Relaxed structures from a DFT study of a regular In-O bond near the interface of amorphous Al2O3 on bixbyite In2O3(001)

They can include metastable forms and reference structures, such as a clean host or a free molecule. Learned potentials proposed many of the starting structures, and made any amorphous part.

A reaction's end (Al44H2In48O138), relaxed in HSE06:
232
Lattice="10.1571 0 0 0 10.1571 0 0 0 26.5713" pbc="T T T"
O 6.409 3.983 0.217
O 1.952 4.543 0.276
O 3.553 9.437 0.47
In 2.554 7.692 1.009
In 0.07 4.972 1.074
In 7.532 7.782 1.143
In 0.192 9.868 1.103
In 2.694 2.8 1.241
In 7.887 2.751 1.174
In 5.313 5.426 1.283
In 5.062 0.364 1.409
O 9.272 1.262 2.132
O 1.136 6.426 2.179
O 4.166 4.019 2.268
O 6.25 9.011 2.285
O 3.953 6.753 2.367
O 6.445 1.665 2.537
O 8.751 4.157 2.509
O 6.763 6.312 2.543
O 9.011 8.673 2.464
O 1.613 9.163 2.5
O 3.586 1.325 2.613
O 1.358 3.621 2.696
In 7.777 0.111 3.36
In 2.622 5.221 3.358
In 9.968 2.669 3.712
In 5.483 7.694 3.749
In 0.416 7.765 3.687
In 4.898 2.657 3.766
In 2.606 0.132 4.059
In 7.771 5.22 4.081
O 6.426 3.648 4.822
O 9.07 6.806 4.833
O 3.97 8.704 4.792
O 8.715 1.266 4.885
O 1.317 1.695 4.878
O 3.642 4.118 4.938
O 1.69 6.349 4.901
O 6.769 9.184 4.924
O 4.08 1.32 5.3
O 9.181 4.027 5.278
O 6.306 6.406 5.279
O 1.212 9.095 5.27
In 7.755 2.684 6.25
In 0.134 5.574 6.249
In 2.643 7.76 6.249
In 5.206 9.957 6.244
In 0.122 0.492 6.262
In 2.672 2.691 6.257
In 5.196 4.872 6.267
In 7.732 7.775 6.255
O 6.321 1.354 7.209
O 1.253 4.04 7.225
O 4.076 6.424 7.216
O 9.158 9.114 7.212
O 1.699 1.275 7.611
O 6.78 4.114 7.569
O 8.716 6.354 7.575
O 3.622 9.191 7.568
O 9.097 1.722 7.661
O 4.009 3.652 7.7
O 1.314 6.8 7.673
O 6.387 8.746 7.664
In 7.733 0.16 8.431
In 2.666 5.234 8.456
In 0.485 2.697 8.785
In 5.559 2.696 8.8
In 4.843 7.783 8.775
In 9.936 7.78 8.786
In 2.665 0.159 9.129
In 7.754 5.24 9.109
O 4.005 1.723 9.948
O 9.103 3.663 9.881
O 6.402 6.816 9.851
O 1.316 8.756 9.905
O 6.78 1.284 9.96
O 1.696 4.121 9.996
O 3.62 6.381 9.978
O 8.713 9.21 9.952
O 6.359 4.062 10.313
O 9.179 6.43 10.343
O 4.074 9.149 10.334
O 1.243 1.361 10.373
In 5.184 0.53 11.343
In 7.773 2.714 11.295
In 0.129 4.88 11.314
In 5.24 5.606 11.294
In 2.674 7.82 11.317
In 7.715 7.792 11.29
In 0.11 9.997 11.318
In 2.672 2.681 11.36
O 4.127 4.037 12.171
O 6.284 9.14 12.237
O 9.165 1.372 12.385
O 1.228 6.429 12.354
O 6.411 1.813 12.646
O 8.745 4.121 12.643
O 6.793 6.368 12.61
O 9.089 8.773 12.643
O 4.024 6.874 12.691
O 1.676 9.192 12.669
O 1.347 3.651 12.754
O 3.619 1.307 12.854
In 7.669 0.134 13.438
In 2.729 5.269 13.385
In 0.39 7.75 13.798
In 4.917 2.732 13.869
In 9.987 2.728 13.922
In 5.516 7.745 13.937
In 7.87 5.314 14.154
In 2.566 0.058 14.29
O 3.819 4.245 14.807
O 8.915 6.987 14.861
O 6.984 8.959 14.881
O 4.172 9.049 14.992
O 1.06 1.408 15.074
O 6.722 3.574 15.094
O 8.679 1.129 15.205
O 5.803 1.25 15.218
O 2.144 6.279 15.245
O 9.347 4.17 15.327
O 6.113 6.145 15.251
O 1.111 8.899 15.436
Al 7.256 2.005 15.797
Al 8.008 8.076 15.946
Al 4.785 0.135 16.093
Al 10.147 0.177 16.091
O 3.341 1.155 16.247
Al 6.035 4.744 16.259
Al 3.06 4.927 16.279
O 1.606 3.866 16.41
Al 1.924 2.089 16.719
Al 0.065 4.778 16.71
Al 1.682 7.298 16.662
O 9.149 9.062 16.915
O 4.636 4.095 17.114
O 0.119 6.508 17.185
O 7.466 4.883 17.397
O 7.073 7.609 17.356
O 0.647 1.078 17.527
O 7.32 2.065 17.565
O 2.86 6.123 17.628
O 5.582 9.904 17.591
O 1.482 8.497 18.018
O 9.776 3.946 18.305
Al 8.015 3.484 18.41
Al 7.61 6.332 18.397
Al 9.884 8.144 18.35
O 2.464 2.78 18.459
Al 4.181 3.21 18.559
Al 5.872 8.304 18.579
Al 6.522 0.822 18.724
O 4.159 7.992 18.969
Al 0.776 0.719 19.269
Al 1.111 3.601 19.339
Al 2.62 8.722 19.345
O 5.026 1.824 19.373
Al 3.362 6.224 19.385
O 6.239 6.608 19.406
O 8.924 6.96 19.439
O 4.313 4.583 19.642
O 6.844 9.416 19.591
O 9.763 9.544 19.592
O 6.968 3.913 19.732
O 2.475 0.274 19.758
O 7.732 1.448 20.062
O 0.313 2.211 20.157
O 1.897 4.902 20.223
O 2.134 7.338 20.302
Al 5.971 5.325 20.59
Al 8.268 9.839 20.648
Al 3.942 1.04 20.766
Al 6.51 2.58 20.926
O 4.305 6.266 21.211
Al 8.585 6.79 21.241
Al 3.72 4.277 21.403
O 3.13 2.524 21.478
Al 9.278 2.271 21.562
Al 1.683 6.175 21.632
O 5.533 1.255 21.738
O 7.33 5.688 21.735
O 5.474 3.97 21.776
O 7.922 8.377 21.78
O 3.78 9.504 21.757
O 9.251 0.532 21.988
O 10.07 6.122 21.986
O 7.769 2.938 22.14
Al 4.003 7.727 22.181
O 0.167 3.395 22.504
O 2.512 4.7 22.664
Al 1.862 2.889 22.792
O 1.607 0.992 22.871
O 2.413 7.373 22.855
Al 6.93 4.256 23.094
Al 3.022 0.002 23.206
Al 0.15 0.075 23.328
Al 6.954 8.327 23.312
Al 9.967 4.968 23.39
Al 5.764 1.225 23.479
O 5.234 7.776 23.478
O 0.115 8.584 23.942
O 6.988 10.073 23.899
O 6.088 2.801 24.145
O 4.186 0.863 24.177
O 8.436 4.719 24.163
O 6.131 5.439 24.173
O 7.948 7.447 24.447
O 0.867 5.878 24.548
Al 1.759 7.717 24.533
O 1.709 3.177 24.586
O 2.462 9.388 24.637
O 9.667 1.088 24.674
Al 4.832 6.377 24.91
Al 8.146 0.357 25.184
Al 2.341 4.904 25.162
Al 7.502 5.869 25.233
O 4.121 4.614 25.345
O 3.128 6.815 25.432
Al 9.454 7.813 25.408
Al 0.512 2.308 25.569
Al 5.241 3.269 25.612
Al 3.197 0.46 25.782
O 7.313 1.49 26.18
O 6.018 6.737 26.317
O 0.864 8.069 26.321
O 8.651 9.225 26.301
H 6.583 0.83 26.428
O 4.199 1.987 26.466
O 8.768 6.389 26.548
H 5.933 9.938 26.481
O 1.57 1.217 26.562
O 9.61 3.255 26.564
